Relaxed structures from a DFT study of these cases:
- (cyclopentadienyl)tris(dimethylamido)hafnium adsorbed on a full inhibitor layer of benzotriazole (bound by benzotriazole + OH* → C6H4N3* + H2O; 2.1 per nm²) on amorphous SiO2 with 4.1 OH per nm²
- the reaction O-H* + HfCp(NMe2)3 → O-Hf(C5H5)(NMe2)2* + HNMe2 (HfCp(NMe2)3 = (cyclopentadienyl)tris(dimethylamido)hafnium) at a full inhibitor layer of benzotriazole (bound by benzotriazole + OH* → C6H4N3* + H2O; 2.1 per nm²) on amorphous SiO2 with 4.1 OH per nm²
- the reaction [C6H4N3]* + HfCp(NMe2)3 → NMe2* + [C6H4N3]Hf(C5H5)(NMe2)2 (HfCp(NMe2)3 = (cyclopentadienyl)tris(dimethylamido)hafnium) at a full inhibitor layer of benzotriazole (bound by benzotriazole + OH* → C6H4N3* + H2O; 2.1 per nm²) on amorphous SiO2 with 4.1 OH per nm²
- (cyclopentadienyl)tris(dimethylamido)hafnium adsorbed on a full inhibitor layer of benzotriazole (bound by benzotriazole + OH* → C6H4N3* + H2O; 2.1 per nm²), less one molecule per cell, on amorphous SiO2 with 4.1 OH per nm²
- the reaction O-H* + HfCp(NMe2)3 → O-Hf(C5H5)(NMe2)2* + HNMe2 (HfCp(NMe2)3 = (cyclopentadienyl)tris(dimethylamido)hafnium) at a full inhibitor layer of benzotriazole (bound by benzotriazole + OH* → C6H4N3* + H2O; 2.1 per nm²), less one molecule per cell, on amorphous SiO2 with 4.1 OH per nm²
- the reaction [C6H4N3]* + HfCp(NMe2)3 → NMe2* + [C6H4N3]Hf(C5H5)(NMe2)2 (HfCp(NMe2)3 = (cyclopentadienyl)tris(dimethylamido)hafnium) at a full inhibitor layer of benzotriazole (bound by benzotriazole + OH* → C6H4N3* + H2O; 2.1 per nm²), less one molecule per cell, on amorphous SiO2 with 4.1 OH per nm²

They can include metastable forms and reference structures, such as a clean host or a free molecule. Learned potentials proposed many of the starting structures, and made any amorphous part.

A slab (C18H21N9O57Si29), relaxed in r2SCAN+rVV10 with the first 34 atoms held:
134
Lattice="12.0481 0 0 -0.1842 12.0409 0 0 0 27.5" pbc="T T F"
H 6.495 8.504 6
H 1.397 2.37 6.221
H 5.891 4.253 6.189
H 11.44 11.547 6.235
O 0.269 11.591 6.618
O 0.771 2.226 6.933
O 8.161 3.645 7.092
H 10.633 4.226 7.212
Si 6.606 3.958 7.436
Si 6.571 8.685 7.449
Si 0.771 0.764 7.654
O 7.192 10.182 7.743
H 2.94 4.14 7.884
Si 9.444 3.98 8.027
O 5.941 2.668 8.148
O 7.549 7.546 8.092
O 5.076 8.57 8.086
O 2.237 0.405 8.21
O 6.488 5.182 8.481
O 9.145 0.083 8.704
O 11.695 0.874 8.784
O 9.067 5.368 8.81
O 3.884 10.753 8.875
O 9.703 2.679 8.951
Si 7.654 6.183 8.968
Si 7.948 10.878 9
Si 3.326 0.06 9.347
Si 10.2 1.178 9.301
Si 4.285 9.267 9.312
O 8.806 9.659 9.647
O 2.968 8.441 9.835
O 6.863 11.426 10.101
O 5.329 9.28 10.562
O 2.308 11.819 10.685
Si 3.007 4.299 9.333
O 2.995 5.894 9.484
O 4.466 1.166 9.654
Si 5.362 2.513 9.672
O 4.38 3.749 9.984
O 1.792 3.605 10.154
O 7.303 6.464 10.518
Si 2.848 7.029 10.592
O 6.502 2.596 10.838
O 10.354 1.121 10.898
Si 9.221 9.48 11.205
O 1.417 6.799 11.337
O 10.712 9.996 11.472
O 11.717 3.328 11.559
O 4.137 7.04 11.592
O 8.996 3.193 11.749
Si 1.291 3.325 11.673
O 9.031 7.963 11.714
Si 7.121 11.471 11.714
Si 10.426 2.412 11.885
Si 7.671 7.113 11.938
Si 4.971 8.412 11.921
Si 7.587 2.413 12.039
Si 2.011 0.299 12.136
O 7.971 0.845 12.071
O 8.202 10.351 12.083
O 1.946 1.927 12.194
O 0.34 11.795 12.38
O 6.415 7.979 12.514
O 1.741 4.57 12.653
O 5.894 11.255 12.743
Si 1.23 6.11 12.802
Si 11.424 10.587 12.797
O 3.977 9.262 12.866
O 8.007 5.982 13.035
O 2.781 11.651 13.254
O 10.669 1.857 13.361
O 0.223 9.327 13.362
O 11.784 6.053 13.48
O 7.113 2.717 13.556
O 1.969 7.201 13.77
O 10.336 11.242 13.827
Si 3.386 10.316 13.951
Si 10.324 0.708 14.412
Si 1.178 8.505 14.381
Si 6.025 11.211 14.4
Si 8.542 5.788 14.526
O 8.951 4.276 14.785
O 6.379 0.656 14.947
Si 7.441 1.868 14.942
O 2.288 9.551 14.883
O 7.209 10.273 14.931
O 4.58 10.718 14.936
O 8.898 1.091 15.026
Si 11.344 6.549 14.97
O 9.755 6.788 14.951
H 7.117 9.307 15.017
N 0.618 1.732 15.312
O 0.138 7.839 15.453
N 11.684 0.853 15.56
H 9.587 4.174 15.564
N 7.207 6.271 15.613
H 3.265 2.667 15.681
N 6.732 7.511 15.712
C 1.618 1.311 16.103
C 2.928 1.806 16.248
N 11.692 5.301 16.205
O 7.19 2.687 16.291
H 7.028 3.657 16.286
N 6.588 5.358 16.361
N 11.777 11.928 16.442
N 10.784 4.394 16.595
C 5.719 7.404 16.597
C 1.175 0.162 16.817
N 0.815 5.237 16.835
H 4.884 9.405 16.798
C 5.63 6.046 17.003
C 3.752 1.134 17.115
C 4.834 8.371 17.107
H 4.78 1.457 17.23
C 11.4 3.683 17.546
C 0.661 4.215 17.699
C 1.844 11.543 17.72
C 3.301 0.003 17.849
C 4.662 5.613 17.923
C 3.885 7.925 17.993
H 9.949 2.186 18.157
H 4.613 4.573 18.222
C 10.941 2.593 18.304
H 1.507 10.673 18.269
C 3.8 6.568 18.399
H 3.171 8.631 18.399
H 3.815 11.557 18.522
C 1.547 3.662 18.642
H 2.552 4.041 18.758
H 3.023 6.29 19.1
C 11.827 2.073 19.213
C 1.085 2.604 19.382
H 11.534 1.22 19.811
H 1.74 2.138 20.108

A slab (C29H44HfN12O57Si29), relaxed in r2SCAN+rVV10 with the first 34 atoms held:
172
Lattice="12.0481 0 0 -0.1842 12.0409 0 0 0 30" pbc="T T F"
H 6.495 8.504 6
H 1.397 2.37 6.221
H 5.891 4.253 6.189
H 11.44 11.547 6.236
O 0.269 11.591 6.618
O 0.771 2.226 6.933
O 8.161 3.645 7.092
H 10.633 4.226 7.212
Si 6.606 3.958 7.436
Si 6.571 8.685 7.449
Si 0.771 0.764 7.654
O 7.192 10.182 7.744
H 2.94 4.14 7.884
Si 9.444 3.98 8.027
O 5.941 2.668 8.148
O 7.549 7.546 8.092
O 5.076 8.57 8.086
O 2.237 0.405 8.21
O 6.488 5.182 8.481
O 9.145 0.083 8.704
O 11.695 0.874 8.784
O 9.067 5.368 8.81
O 3.884 10.753 8.875
O 9.703 2.679 8.951
Si 7.654 6.183 8.968
Si 7.948 10.878 9.001
Si 3.326 0.06 9.346
Si 10.2 1.178 9.301
Si 4.285 9.267 9.312
O 8.806 9.659 9.647
O 2.968 8.441 9.835
O 6.863 11.426 10.101
O 5.329 9.28 10.562
O 2.308 11.819 10.685
Si 3.005 4.297 9.334
O 2.978 5.891 9.507
O 4.469 1.167 9.661
Si 5.368 2.516 9.674
O 4.378 3.749 9.989
O 1.789 3.587 10.137
O 7.282 6.469 10.513
Si 2.833 7.036 10.604
O 6.516 2.625 10.832
O 10.345 1.101 10.9
Si 9.212 9.467 11.205
O 1.408 6.819 11.363
O 10.712 9.967 11.437
O 11.716 3.301 11.55
O 4.125 7.055 11.604
Si 1.283 3.322 11.655
O 9.007 7.95 11.725
Si 7.12 11.468 11.715
O 9.034 3.167 11.791
Si 10.453 2.36 11.928
Si 7.642 7.106 11.94
Si 4.961 8.428 11.926
Si 7.602 2.422 12.036
Si 2 0.309 12.124
O 7.948 0.85 12.057
O 8.203 10.349 12.084
O 1.952 1.937 12.197
O 0.318 11.828 12.302
O 6.398 7.984 12.527
O 1.719 4.574 12.626
Si 11.445 10.592 12.732
Si 1.231 6.112 12.824
O 5.9 11.245 12.756
O 3.971 9.284 12.869
O 7.919 5.945 13.027
H 4.362 3.088 13.091
O 0.348 9.368 13.215
O 2.759 11.669 13.261
O 10.777 1.803 13.391
O 7.121 2.751 13.545
H 4.622 5.482 13.515
O 11.806 6.027 13.542
O 1.973 7.207 13.789
O 10.373 11.184 13.799
Si 3.385 10.339 13.955
C 4.157 3.46 14.087
C 4.314 4.842 14.334
Si 1.195 8.55 14.321
Si 6.024 11.228 14.414
Si 10.383 0.645 14.459
Si 8.544 5.804 14.488
O 9.085 4.324 14.764
O 9.701 6.915 14.771
O 6.351 0.686 14.94
O 8.865 1.046 14.864
H 3.623 1.524 14.869
Si 7.459 1.867 14.905
Si 11.278 6.675 14.94
O 2.293 9.572 14.892
H 7.114 9.326 15.05
O 7.199 10.292 14.974
O 4.57 10.745 14.951
C 3.744 2.581 15.063
O 0.057 7.998 15.346
C 4.058 5.393 15.57
N 11.496 0.699 15.732
H 11.654 2.788 15.672
H 9.521 4.299 15.659
N 7.342 6.235 15.731
H 4.152 6.456 15.756
N 6.943 7.495 15.916
H 11.39 10.666 16.065
O 7.27 2.673 16.275
C 3.526 3.124 16.333
C 11.731 1.971 16.393
H 7.262 3.647 16.374
N 11.486 5.668 16.405
C 3.681 4.51 16.59
C 11.553 11.601 16.601
H 0.691 1.992 16.819
N 7.155 5.413 16.766
N 10.466 4.968 16.936
H 0.539 11.621 16.963
H 5.338 0.645 17.108
H 11.014 2.154 17.206
N 0.463 5.895 17.225
C 6.446 7.497 17.168
N 3.202 2.559 17.519
H 5.806 9.543 17.532
H 10.89 11.601 17.478
C 6.581 6.185 17.703
N 3.475 4.731 17.92
C 5.899 8.542 17.932
C 5.271 0.48 18.172
C 10.855 4.723 18.194
H 3.788 10.732 18.33
N 3.199 3.563 18.427
C 0.094 5.303 18.375
C 4.37 11.499 18.821
H 6.444 2.187 18.966
C 6.174 5.883 19.013
H 9.216 3.615 19.093
H 11.835 0.955 19.198
C 5.845 1.31 19.165
C 10.189 4.064 19.244
C 5.522 8.227 19.213
H 0.431 10.72 19.28
H 6.256 4.879 19.411
Hf 3.389 1.584 19.482
H 0.864 2.301 19.56
C 0.747 5.25 19.622
N 1.769 0.393 19.699
H 1.733 5.674 19.747
C 5.657 6.918 19.747
C 0.617 1.27 19.841
H 5.116 9.006 19.846
H 2.088 10.401 19.806
C 1.233 11.06 19.95
C 4.518 11.678 20.225
C 5.513 0.776 20.435
C 10.837 4.04 20.453
H 3.846 4.515 20.605
C 0.073 4.624 20.639
H 5.33 6.737 20.764
H 0.255 1.307 20.881
H 0.866 10.922 20.98
H 4.08 11.065 20.999
N 3.204 2.626 21.255
H 10.366 3.554 21.298
H 5.798 1.182 21.394
C 3.706 3.951 21.527
H 0.537 4.548 21.615
H 4.672 3.93 22.065
H 3.011 4.519 22.169
H 2.557 0.915 22.287
C 2.967 1.908 22.487
H 3.886 1.778 23.086
H 2.248 2.442 23.129

A slab (C14H23N7O57Si29), relaxed in r2SCAN+rVV10 with the first 34 atoms held:
130
Lattice="12.0481 0 0 -0.1842 12.0409 0 0 0 30" pbc="T T F"
H 6.495 8.504 6
H 1.397 2.37 6.221
H 5.891 4.253 6.189
H 11.44 11.547 6.235
O 0.269 11.591 6.618
O 0.771 2.226 6.933
O 8.161 3.645 7.092
H 10.633 4.226 7.212
Si 6.606 3.958 7.436
Si 6.571 8.685 7.449
Si 0.771 0.764 7.654
O 7.192 10.182 7.744
H 2.94 4.14 7.884
Si 9.444 3.98 8.027
O 5.941 2.668 8.148
O 7.549 7.546 8.092
O 5.076 8.57 8.086
O 2.237 0.405 8.21
O 6.488 5.182 8.481
O 9.145 0.083 8.704
O 11.695 0.874 8.784
O 9.067 5.368 8.81
O 3.884 10.753 8.875
O 9.703 2.679 8.951
Si 7.654 6.183 8.968
Si 7.948 10.878 9.001
Si 3.326 0.06 9.346
Si 10.2 1.178 9.301
Si 4.285 9.267 9.312
O 8.806 9.659 9.647
O 2.968 8.441 9.835
O 6.863 11.426 10.101
O 5.329 9.28 10.562
O 2.308 11.819 10.685
Si 3.009 4.294 9.333
O 2.987 5.89 9.481
O 4.467 1.166 9.659
Si 5.365 2.515 9.668
O 4.38 3.748 9.986
O 1.798 3.591 10.155
O 7.291 6.478 10.51
Si 2.85 7.026 10.588
O 6.533 2.62 10.796
O 10.359 1.114 10.905
Si 9.22 9.486 11.206
O 1.42 6.793 11.336
O 10.71 10.006 11.467
O 11.729 3.304 11.578
O 4.142 7.034 11.583
Si 1.3 3.314 11.673
O 9.03 7.968 11.714
Si 7.116 11.473 11.716
O 9.028 3.168 11.799
Si 10.451 2.372 11.935
Si 7.671 7.116 11.93
Si 4.973 8.406 11.918
Si 7.589 2.424 12.02
Si 2.017 0.29 12.138
O 7.95 0.854 12.053
O 8.195 10.35 12.086
O 1.953 1.921 12.218
O 0.348 11.79 12.384
O 6.414 7.974 12.524
O 1.747 4.562 12.654
Si 1.236 6.103 12.799
Si 11.407 10.6 12.801
O 5.893 11.251 12.752
O 3.97 9.248 12.861
O 8.016 5.963 12.996
O 2.792 11.644 13.253
O 10.758 1.832 13.415
O 0.209 9.326 13.355
O 7.037 2.755 13.502
O 11.793 6.033 13.485
O 1.967 7.199 13.766
O 10.329 11.246 13.827
Si 3.389 10.302 13.947
Si 1.169 8.505 14.364
Si 5.997 11.262 14.411
Si 10.296 0.711 14.488
Si 8.552 5.783 14.487
O 8.991 4.273 14.712
O 6.241 0.73 14.927
O 8.764 1.057 14.854
Si 7.364 1.894 14.877
O 9.748 6.803 14.916
O 2.273 9.553 14.876
O 4.577 10.692 14.941
Si 11.331 6.555 14.957
H 7.228 9.439 15.043
O 7.225 10.409 14.996
H 0.664 2.144 15.072
H 1.306 0.523 15.419
O 0.13 7.841 15.443
H 9.54 4.149 15.538
N 7.223 6.293 15.561
C 0.606 1.302 15.764
N 6.973 7.574 15.833
N 11.286 0.822 15.869
N 6.33 5.416 16.021
H 6.869 3.677 16.137
O 7.22 2.765 16.215
N 11.647 5.328 16.228
C 5.831 7.534 16.548
H 11.61 10.9 16.528
H 0.957 1.639 16.745
N 10.721 4.456 16.652
C 5.419 6.178 16.653
C 10.978 11.757 16.809
N 0.756 5.292 16.883
H 9.944 11.408 16.859
C 5.092 8.569 17.146
H 5.412 9.599 17.078
H 3.9 4.795 17.344
C 4.23 5.825 17.312
C 11.312 3.802 17.659
H 11.463 0.039 17.811
C 0.576 4.329 17.807
C 3.94 8.203 17.794
C 3.508 6.853 17.865
H 9.825 2.377 18.341
H 3.326 8.967 18.255
H 2.567 6.641 18.355
C 10.821 2.777 18.484
C 1.435 3.841 18.811
H 2.433 4.235 18.948
C 11.677 2.318 19.452
C 0.941 2.844 19.613
H 11.353 1.529 20.12
H 1.566 2.438 20.399

A slab (C23H41HfN9O58Si29), relaxed in r2SCAN+rVV10 with the first 34 atoms held:
161
Lattice="12.0481 0 0 -0.1842 12.0409 0 0 0 30" pbc="T T F"
H 6.495 8.504 6
H 1.397 2.37 6.221
H 5.891 4.253 6.189
H 11.44 11.547 6.236
O 0.269 11.591 6.618
O 0.771 2.226 6.933
O 8.161 3.645 7.092
H 10.633 4.226 7.212
Si 6.606 3.958 7.436
Si 6.571 8.685 7.449
Si 0.771 0.764 7.654
O 7.192 10.182 7.744
H 2.94 4.14 7.884
Si 9.444 3.98 8.027
O 5.941 2.668 8.148
O 7.549 7.546 8.092
O 5.076 8.57 8.086
O 2.237 0.405 8.21
O 6.488 5.182 8.481
O 9.145 0.083 8.704
O 11.695 0.874 8.784
O 9.067 5.368 8.81
O 3.884 10.753 8.875
O 9.703 2.679 8.951
Si 7.654 6.183 8.968
Si 7.948 10.878 9.001
Si 3.326 0.06 9.346
Si 10.2 1.178 9.301
Si 4.285 9.267 9.312
O 8.806 9.659 9.647
O 2.968 8.441 9.835
O 6.863 11.426 10.101
O 5.329 9.28 10.562
O 2.308 11.819 10.685
Si 3.008 4.304 9.332
O 2.997 5.898 9.48
O 4.467 1.166 9.656
Si 5.356 2.516 9.664
O 4.379 3.751 9.985
O 1.797 3.608 10.157
O 7.308 6.447 10.523
Si 2.843 7.03 10.593
O 6.515 2.608 10.809
O 10.345 1.109 10.899
Si 9.208 9.476 11.212
O 1.41 6.807 11.324
O 11.715 3.312 11.541
O 10.692 10.008 11.479
O 4.134 7.038 11.591
Si 1.286 3.337 11.672
O 9.02 7.958 11.716
Si 7.113 11.473 11.714
O 9.015 3.19 11.751
Si 10.438 2.395 11.887
Si 4.972 8.404 11.92
Si 7.598 2.422 11.999
Si 7.674 7.09 11.95
Si 2 0.305 12.129
O 7.963 0.852 12.06
O 8.182 10.347 12.091
O 1.935 1.937 12.21
O 0.323 11.811 12.34
O 6.412 7.96 12.519
O 1.687 4.586 12.658
Si 1.175 6.135 12.793
Si 11.44 10.588 12.789
O 5.883 11.292 12.751
O 3.99 9.266 12.867
O 8.006 5.96 13.056
O 2.767 11.65 13.241
O 0.252 9.331 13.316
O 10.694 1.848 13.372
O 11.717 6.146 13.415
O 7.115 2.749 13.514
O 1.95 7.193 13.77
O 10.371 11.236 13.846
Si 3.357 10.309 13.937
Si 10.294 0.69 14.407
Si 1.154 8.5 14.377
Si 5.968 11.252 14.405
Si 8.533 5.894 14.575
O 8.815 1.031 14.916
Si 7.406 1.846 14.858
O 9.707 6.962 14.857
O 2.273 9.545 14.873
O 4.536 10.735 14.938
O 6.274 0.717 14.953
O 9.102 4.463 15.001
Si 11.29 6.567 14.959
O 7.164 10.338 14.963
H 7.052 9.383 15.119
O 0.103 7.869 15.44
H 8.607 3.844 15.584
N 7.094 6.282 15.577
N 11.449 0.908 15.728
N 0.499 0.148 15.794
N 6.581 7.496 15.777
H 11.159 4.563 15.934
N 6.3 5.265 15.936
O 11.627 5.403 16.022
O 7.396 2.829 16.14
H 6.822 3.644 16.098
C 5.372 7.255 16.331
C 5.192 5.848 16.418
N 11.424 1.992 16.509
H 9.335 10.69 16.505
C 1.255 0.773 16.715
H 4.492 9.203 16.739
C 4.374 8.131 16.793
C 4.011 5.276 16.92
H 2.889 11.623 16.878
H 3.871 4.202 16.958
H 9.076 8.307 17.026
C 2.53 0.454 17.221
C 0.55 1.927 17.165
H 6.075 10.755 17.223
C 3.039 6.151 17.335
C 3.226 7.558 17.283
H 2.423 8.198 17.629
H 10.748 10.725 17.578
C 9.652 10.835 17.55
H 2.094 5.765 17.697
H 9.419 11.864 17.838
H 7.498 0.963 17.982
C 1.101 2.783 18.136
H 10.472 8.388 18.109
C 9.381 8.528 18.06
C 3.055 1.305 18.162
C 5.996 11.216 18.195
N 9.015 9.88 18.435
H 0.561 3.655 18.482
C 6.86 0.35 18.6
H 4.035 1.097 18.576
C 2.345 2.451 18.615
H 8.916 7.802 18.726
H 6.282 7.99 19.002
H 4.642 9.847 19.319
C 5.26 10.732 19.301
H 2.811 3.079 19.366
Hf 7.722 10.436 19.9
C 6.539 0.593 19.956
H 6.951 6.687 19.986
C 6.462 7.672 20.034
H 10.753 10.922 20.25
C 5.482 11.61 20.391
H 5.48 7.524 20.513
H 6.91 1.411 20.555
N 7.284 8.632 20.738
H 10.886 0.445 21.089
C 10.397 11.429 21.147
N 8.959 11.293 21.275
H 5.06 11.505 21.38
H 8.141 7.217 22.049
H 10.916 10.993 22.014
C 7.601 8.175 22.074
H 8.901 0.992 22.467
C 8.489 11.955 22.474
H 8.232 8.904 22.584
H 7.409 11.842 22.593
H 6.695 8.018 22.679
H 8.963 11.533 23.373

A slab (C23H41HfN9O58Si29), relaxed in r2SCAN+rVV10 with the first 34 atoms held:
161
Lattice="12.0481 0 0 -0.1842 12.0409 0 0 0 30" pbc="T T F"
H 6.495 8.504 6
H 1.397 2.37 6.221
H 5.891 4.253 6.189
H 11.44 11.547 6.236
O 0.269 11.591 6.618
O 0.771 2.226 6.933
O 8.161 3.645 7.092
H 10.633 4.226 7.212
Si 6.606 3.958 7.436
Si 6.571 8.685 7.449
Si 0.771 0.764 7.654
O 7.192 10.182 7.744
H 2.94 4.14 7.884
Si 9.444 3.98 8.027
O 5.941 2.668 8.148
O 7.549 7.546 8.092
O 5.076 8.57 8.086
O 2.237 0.405 8.21
O 6.488 5.182 8.481
O 9.145 0.083 8.704
O 11.695 0.874 8.784
O 9.067 5.368 8.81
O 3.884 10.753 8.875
O 9.703 2.679 8.951
Si 7.654 6.183 8.968
Si 7.948 10.878 9.001
Si 3.326 0.06 9.346
Si 10.2 1.178 9.301
Si 4.285 9.267 9.312
O 8.806 9.659 9.647
O 2.968 8.441 9.835
O 6.863 11.426 10.101
O 5.329 9.28 10.562
O 2.308 11.819 10.685
Si 3.011 4.304 9.332
O 3.002 5.898 9.478
O 4.466 1.166 9.656
Si 5.356 2.515 9.662
O 4.382 3.751 9.984
O 1.802 3.604 10.154
O 7.308 6.448 10.522
Si 2.844 7.029 10.591
O 6.517 2.606 10.802
O 10.346 1.113 10.899
Si 9.207 9.481 11.213
O 1.408 6.801 11.315
O 11.716 3.32 11.53
O 10.687 10.018 11.493
O 4.133 7.039 11.591
Si 1.287 3.334 11.669
O 9.025 7.962 11.712
Si 7.11 11.476 11.715
O 9.012 3.194 11.75
Si 10.437 2.404 11.88
Si 7.682 7.089 11.947
Si 4.976 8.401 11.921
Si 7.596 2.423 11.995
Si 2.001 0.3 12.132
O 7.965 0.853 12.059
O 8.175 10.345 12.092
O 1.929 1.933 12.21
O 0.328 11.801 12.355
O 6.416 7.952 12.518
O 1.692 4.583 12.654
Si 1.175 6.131 12.785
Si 11.429 10.593 12.809
O 5.882 11.3 12.756
O 4.002 9.263 12.877
O 8.035 5.959 13.044
O 2.771 11.644 13.242
O 10.703 1.862 13.364
O 11.717 6.132 13.409
O 0.219 9.327 13.352
O 7.093 2.749 13.503
O 1.946 7.197 13.756
Si 3.359 10.305 13.944
O 10.365 11.259 13.861
Si 10.296 0.718 14.409
Si 1.148 8.491 14.387
Si 5.968 11.25 14.411
Si 8.541 5.888 14.569
O 8.817 1.076 14.908
Si 7.392 1.864 14.855
O 9.72 6.945 14.881
O 2.27 9.539 14.872
O 4.535 10.739 14.947
O 6.283 0.713 14.966
O 9.091 4.448 14.99
Si 11.303 6.533 14.959
O 7.166 10.332 14.956
H 7.052 9.379 15.123
N 7.091 6.292 15.541
O 0.12 7.827 15.454
H 8.597 3.852 15.596
N 11.463 0.969 15.716
N 6.254 5.291 15.843
N 6.631 7.515 15.801
N 0.466 0.163 15.859
H 11.207 4.5 15.909
O 11.643 5.358 16.008
O 7.351 2.852 16.134
H 6.78 3.666 16.055
C 5.411 7.298 16.341
N 11.468 2.098 16.432
C 5.169 5.898 16.352
H 9.494 9.066 16.398
C 1.226 0.802 16.766
H 3.768 4.289 16.792
C 3.959 5.355 16.816
C 4.453 8.193 16.846
H 8.549 11.532 16.801
H 4.628 9.258 16.855
H 2.789 11.576 17.041
C 0.569 2.012 17.129
C 9.838 9.76 17.15
C 2.468 0.45 17.326
C 3.026 6.251 17.274
C 3.278 7.648 17.301
C 9.343 11.065 17.359
H 6.51 10.662 17.451
H 2.062 5.889 17.61
H 2.504 8.306 17.679
H 8.175 6.137 17.879
H 9.706 7.025 17.985
H 6.357 0.224 18.125
C 1.131 2.892 18.072
C 10.849 9.52 18.112
C 3.003 1.324 18.24
H 11.427 8.613 18.214
H 0.627 3.809 18.349
C 6.136 11.182 18.336
C 10.053 11.638 18.445
H 5.072 10.913 18.452
C 2.341 2.526 18.611
C 8.833 6.705 18.554
H 3.96 1.098 18.696
H 10.086 0.591 18.839
C 10.988 10.683 18.906
H 6.228 6.922 18.999
N 8.14 7.83 19.138
H 2.815 3.171 19.342
H 9.173 5.994 19.323
Hf 8.666 9.788 19.424
N 6.893 10.822 19.515
C 6.894 7.385 19.745
H 11.676 10.813 19.728
H 6.359 8.223 20.196
H 7.075 6.632 20.527
H 6.473 0.482 20.628
C 6.303 11.422 20.693
H 5.257 11.099 20.823
N 9.192 9.778 21.392
H 9.576 11.849 21.368
H 6.857 11.14 21.589
H 8.96 7.732 21.773
C 9.667 10.985 22.033
C 9.308 8.636 22.272
H 10.724 10.905 22.335
H 10.35 8.472 22.589
H 9.087 11.212 22.94
H 8.713 8.774 23.188

A slab (C23H41HfN9O58Si29), relaxed in r2SCAN+rVV10 with the first 34 atoms held:
161
Lattice="12.0481 0 0 -0.1842 12.0409 0 0 0 30" pbc="T T F"
H 6.495 8.504 6
H 1.397 2.37 6.221
H 5.891 4.253 6.189
H 11.44 11.547 6.236
O 0.269 11.591 6.618
O 0.771 2.226 6.933
O 8.161 3.645 7.092
H 10.633 4.226 7.212
Si 6.606 3.958 7.436
Si 6.571 8.685 7.449
Si 0.771 0.764 7.654
O 7.192 10.182 7.744
H 2.94 4.14 7.884
Si 9.444 3.98 8.027
O 5.941 2.668 8.148
O 7.549 7.546 8.092
O 5.076 8.57 8.086
O 2.237 0.405 8.21
O 6.488 5.182 8.481
O 9.145 0.083 8.704
O 11.695 0.874 8.784
O 9.067 5.368 8.81
O 3.884 10.753 8.875
O 9.703 2.679 8.951
Si 7.654 6.183 8.968
Si 7.948 10.878 9.001
Si 3.326 0.06 9.346
Si 10.2 1.178 9.301
Si 4.285 9.267 9.312
O 8.806 9.659 9.647
O 2.968 8.441 9.835
O 6.863 11.426 10.101
O 5.329 9.28 10.562
O 2.308 11.819 10.685
Si 3.013 4.303 9.33
O 3.011 5.897 9.469
O 4.465 1.165 9.655
Si 5.355 2.514 9.66
O 4.382 3.75 9.986
O 1.804 3.602 10.152
O 7.311 6.446 10.524
Si 2.847 7.025 10.583
O 6.52 2.603 10.793
O 10.348 1.115 10.9
Si 9.204 9.484 11.216
O 1.407 6.789 11.297
O 11.722 3.32 11.533
O 10.68 10.024 11.511
O 4.134 7.036 11.587
O 9.012 3.201 11.729
Si 1.294 3.33 11.668
O 9.023 7.964 11.713
Si 7.106 11.48 11.715
Si 10.436 2.412 11.874
Si 7.683 7.088 11.949
Si 4.976 8.399 11.921
Si 7.598 2.43 11.986
Si 1.999 0.293 12.134
O 7.961 0.858 12.067
O 8.169 10.347 12.092
O 1.932 1.927 12.21
O 0.324 11.801 12.369
O 6.415 7.949 12.52
O 1.711 4.579 12.649
O 5.871 11.303 12.746
Si 1.184 6.126 12.77
Si 11.411 10.605 12.832
O 4.003 9.257 12.88
O 8.04 5.962 13.048
O 2.764 11.632 13.244
O 10.676 1.884 13.367
O 11.73 6.111 13.398
O 0.188 9.339 13.397
O 7.096 2.779 13.487
O 1.946 7.207 13.73
Si 3.359 10.295 13.949
O 10.34 11.289 13.867
Si 10.271 0.747 14.419
Si 1.145 8.485 14.391
Si 5.954 11.272 14.401
Si 8.552 5.892 14.572
Si 7.366 1.897 14.844
O 6.254 0.747 14.926
O 8.796 1.115 14.937
O 9.75 6.927 14.878
O 2.273 9.525 14.877
O 4.534 10.741 14.946
O 9.075 4.44 14.99
Si 11.326 6.495 14.953
O 7.173 10.386 14.95
H 7.101 9.439 15.165
O 0.146 7.783 15.461
H 8.568 3.872 15.611
N 7.127 6.341 15.556
N 11.448 0.997 15.716
N 6.208 5.395 15.796
N 0.424 0.162 15.883
H 11.239 4.446 15.896
N 6.774 7.581 15.891
H 6.707 3.698 16.019
O 11.665 5.311 15.991
O 7.281 2.893 16.117
C 5.176 6.064 16.341
N 11.489 2.143 16.404
C 5.541 7.435 16.422
H 8.724 11.083 16.423
H 10.078 8.821 16.557
H 3.624 4.571 16.674
C 1.201 0.797 16.778
C 3.918 5.609 16.773
C 4.684 8.38 17.011
C 0.586 2.039 17.107
H 4.98 9.414 17.115
H 2.717 11.518 17.088
C 9.438 10.84 17.193
C 2.43 0.418 17.348
C 3.077 6.556 17.303
C 10.154 9.63 17.266
C 3.464 7.917 17.439
H 7.104 11.925 17.384
H 2.083 6.264 17.621
H 5.409 11.509 17.644
H 8.739 6.018 17.671
H 2.76 8.613 17.882
C 1.183 2.929 18.017
H 10.155 7.014 18.052
C 2.997 1.301 18.233
C 6.36 11.737 18.155
H 0.715 3.874 18.262
C 9.789 11.631 18.317
C 10.945 9.658 18.438
H 9.588 0.574 18.546
C 9.235 6.602 18.465
C 2.381 2.539 18.563
H 6.382 0.641 18.701
H 3.945 1.056 18.696
H 6.615 6.47 18.753
H 11.596 8.869 18.788
N 8.374 7.635 18.984
N 6.766 10.674 19.047
C 10.725 10.9 19.086
H 9.513 5.878 19.248
Hf 8.561 9.66 19.245
H 2.882 3.192 19.268
C 7.157 7.05 19.517
H 4.788 10.099 19.577
H 6.47 7.818 19.882
C 5.72 10.469 20.036
H 11.181 11.223 20.01
H 7.369 6.366 20.354
H 5.471 11.413 20.548
H 6.03 9.757 20.802
N 8.706 9.681 21.282
H 8.241 11.73 21.332
H 9.252 7.685 21.599
C 8.611 10.94 21.992
C 9.195 8.629 22.144
H 9.583 11.266 22.395
H 10.197 8.852 22.544
H 7.916 10.869 22.844
H 8.533 8.484 23.012
